Relaxed structures: ScV4N5

One point defect at a time was put into ScV4N5: N vacancy (3-fold site); V vacancy. The perfect cell has 30 atoms. Its lattice was held, and the atoms relaxed.

A neutral N vacancy (3-fold site) in ScV4N5 (P4/mmm), 30-atom cell, spin-polarized, relaxed in PBE (VASP):
{"group": "Amm2", "cell": {"a": 9.223, "b": 10.047, "c": 10.047}, "sites": [["N", "2a", 0, 0, 0.7186], ["N", "2b", 0.5, 0, 0.0058], ["N", "4c", 0.1635, 0, 0.9999], ["N", "4c", 0.3263, 0, 0.283], ["N", "4c", 0.3348, 0, 0.7194], ["N", "4d", 0, 0.2078, 0.4759], ["N", "8f", 0.3327, 0.2163, 0.5057], ["Sc", "2a", 0, 0, 0.5118], ["Sc", "4c", 0.3337, 0, 0.4998], ["V", "2b", 0.5, 0, 0.1943], ["V", "2b", 0.5, 0, 0.8163], ["V", "4c", 0.1621, 0, 0.1799], ["V", "4c", 0.1683, 0, 0.8136], ["V", "4e", 0.5, 0.1902, 0.0073], ["V", "8f", 0.1635, 0.1933, 0.9972]]}

A neutral V vacancy in ScV4N5 (P4/mmm), 30-atom cell, spin-polarized, relaxed in PBE (VASP):
{"group": "Amm2", "cell": {"a": 9.223, "b": 10.047, "c": 10.047}, "sites": [["N", "2a", 0, 0, 0.0083], ["N", "2b", 0.5, 0, 0.2909], ["N", "2b", 0.5, 0, 0.7134], ["N", "4c", 0.1644, 0, 0.7171], ["N", "4c", 0.1852, 0, 0.293], ["N", "4c", 0.3314, 0, 0.9996], ["N", "4e", 0.5, 0.2215, 0.4977], ["N", "8f", 0.1647, 0.2221, 0.5039], ["Sc", "2b", 0.5, 0, 0.4967], ["Sc", "4c", 0.1649, 0, 0.4954], ["V", "2a", 0, 0, 0.8155], ["V", "4c", 0.3326, 0, 0.8061], ["V", "4c", 0.3328, 0, 0.1974], ["V", "4d", 0, 0.1808, 0.0011], ["V", "8f", 0.3323, 0.185, 0.989]]}
